Relaxed structures from a DFT study of these cases:
- Sn in place of one Nb atom in the top plane of the Nb(110) surface
- Sn in place of one Nb atom 2.2 Å below the Nb(110) surface
- Sn in place of one Nb atom 4.6 Å below the Nb(110) surface

They can include metastable forms, forms that only their symmetry keeps from distorting, and reference structures, such as a clean host or a free molecule. Many lattices were held, and may come from another functional. Learned potentials proposed many of the starting structures, and made any amorphous part.

A slab (47 Nb and 1 Sn atoms), relaxed in rev-vdW-DF2 with the first 16 atoms held:
48
Lattice="8.0564 0 0 -2.6855 7.5957 0 0 0 25.1" pbc="T T F"
Nb 4.028 0 5.5
Nb 6.714 0.949 5.5
Nb 1.343 1.899 5.5
Nb 4.028 2.848 5.5
Nb -1.343 3.798 5.5
Nb 1.343 4.747 5.5
Nb 4.028 5.697 5.5
Nb -1.343 6.646 5.5
Nb 0 0 7.826
Nb 2.686 0.949 7.826
Nb 5.371 1.899 7.826
Nb 0 2.848 7.826
Nb 2.686 3.798 7.826
Nb 5.371 4.747 7.826
Nb 0 5.697 7.826
Nb 2.686 6.646 7.826
Nb 4.028 0 10.146
Nb -1.343 3.797 10.146
Nb 6.715 0.948 10.156
Nb 1.34 1.894 10.158
Nb 4.031 2.846 10.15
Nb 1.341 4.748 10.151
Nb 4.031 5.7 10.158
Nb -1.343 6.646 10.156
Nb 5.357 1.907 12.447
Nb 0.015 5.685 12.447
Nb 2.674 0.94 12.491
Nb -0.003 2.832 12.491
Nb 2.686 3.796 12.452
Nb 5.375 4.76 12.491
Nb 2.698 6.652 12.491
Nb -2.685 7.594 12.52
Nb 6.71 0.95 14.804
Nb 1.35 1.905 14.837
Nb 4.037 2.84 14.8
Nb -1.342 3.795 14.786
Nb 1.336 4.75 14.801
Nb 4.023 5.685 14.837
Nb -1.337 6.64 14.804
Nb 1.344 7.593 14.786
Nb 2.799 1.013 17.017
Nb 0.027 2.974 17.018
Nb 5.347 4.616 17.017
Nb 2.574 6.577 17.017
Nb 5.47 1.827 17.068
Nb 2.686 3.795 17.082
Nb -0.096 5.763 17.068
Sn -2.684 7.593 17.412

A slab (47 Nb and 1 Sn atoms), relaxed in rev-vdW-DF2 with the first 16 atoms held:
48
Lattice="8.0564 0 0 -2.6855 7.5957 0 0 0 25.1" pbc="T T F"
Nb 4.028 0 5.5
Nb 6.714 0.949 5.5
Nb 1.343 1.899 5.5
Nb 4.028 2.848 5.5
Nb -1.343 3.798 5.5
Nb 1.343 4.747 5.5
Nb 4.028 5.697 5.5
Nb -1.343 6.646 5.5
Nb 0 0 7.826
Nb 2.686 0.949 7.826
Nb 5.371 1.899 7.826
Nb 0 2.848 7.826
Nb 2.686 3.798 7.826
Nb 5.371 4.747 7.826
Nb 0 5.697 7.826
Nb 2.686 6.646 7.826
Nb 4.005 0.015 10.125
Nb 1.343 1.898 10.15
Nb -1.319 3.78 10.125
Nb 6.714 0.942 10.171
Nb 4.029 2.853 10.171
Nb 1.349 4.748 10.171
Nb 4.029 5.695 10.151
Nb -1.348 6.643 10.171
Nb 5.408 4.718 12.416
Nb 2.651 6.668 12.416
Nb 2.676 0.953 12.51
Nb 5.372 1.895 12.479
Nb 0.011 2.838 12.51
Nb 2.7 3.813 12.514
Nb 0.001 5.693 12.479
Nb 5.358 7.573 12.514
Nb 6.706 0.991 14.848
Nb 4.04 2.798 14.848
Nb 6.664 3.829 14.829
Nb 1.298 4.736 14.848
Sn 4.03 5.692 14.786
Nb -1.294 6.647 14.848
Nb 1.396 7.555 14.829
Nb 1.345 1.894 14.851
Nb 2.686 0.946 17.043
Nb 0.005 2.842 17.044
Nb 5.373 1.893 17.12
Nb 2.716 3.832 17.064
Nb 5.425 4.706 17.15
Nb 0.002 5.691 17.12
Nb 2.637 6.677 17.15
Nb 5.344 7.548 17.064

A slab (47 Nb and 1 Sn atoms), relaxed in rev-vdW-DF2 with the first 16 atoms held:
48
Lattice="8.0564 0 0 -2.6855 7.5957 0 0 0 25.1" pbc="T T F"
Nb 4.028 0 5.5
Nb 6.714 0.949 5.5
Nb 1.343 1.899 5.5
Nb 4.028 2.848 5.5
Nb -1.343 3.798 5.5
Nb 1.343 4.747 5.5
Nb 4.028 5.697 5.5
Nb -1.343 6.646 5.5
Nb 0 0 7.826
Nb 2.686 0.949 7.826
Nb 5.371 1.899 7.826
Nb 0 2.848 7.826
Nb 2.686 3.798 7.826
Nb 5.371 4.747 7.826
Nb 0 5.697 7.826
Nb 2.686 6.646 7.826
Nb 6.737 0.932 10.1
Nb 4.004 2.865 10.1
Nb 4.032 0.005 10.168
Nb 1.343 1.899 10.157
Nb 6.71 3.792 10.167
Nb 1.342 4.747 10.183
Nb 4.028 5.696 10.157
Nb -1.343 6.646 10.183
Nb 7.997 0.04 12.504
Nb 2.615 0.925 12.503
Sn 5.37 1.897 12.514
Nb 0.069 2.869 12.502
Nb 2.744 3.755 12.504
Nb 5.368 4.819 12.503
Nb -0.001 5.695 12.501
Nb 2.687 6.571 12.502
Nb 4.036 0.009 14.826
Nb 6.705 3.784 14.826
Nb 1.339 4.748 14.836
Nb -1.339 6.641 14.836
Nb 6.739 0.929 14.924
Nb 1.342 1.897 14.856
Nb 4.002 2.864 14.924
Nb 4.028 5.694 14.856
Nb 2.693 0.941 17.076
Nb 5.371 1.896 17.102
Nb -0.008 2.852 17.076
Nb 2.639 3.828 17.138
Nb 5.379 4.739 17.076
Nb 0 5.695 17.12
Nb 2.677 6.649 17.076
Nb -2.639 7.56 17.138
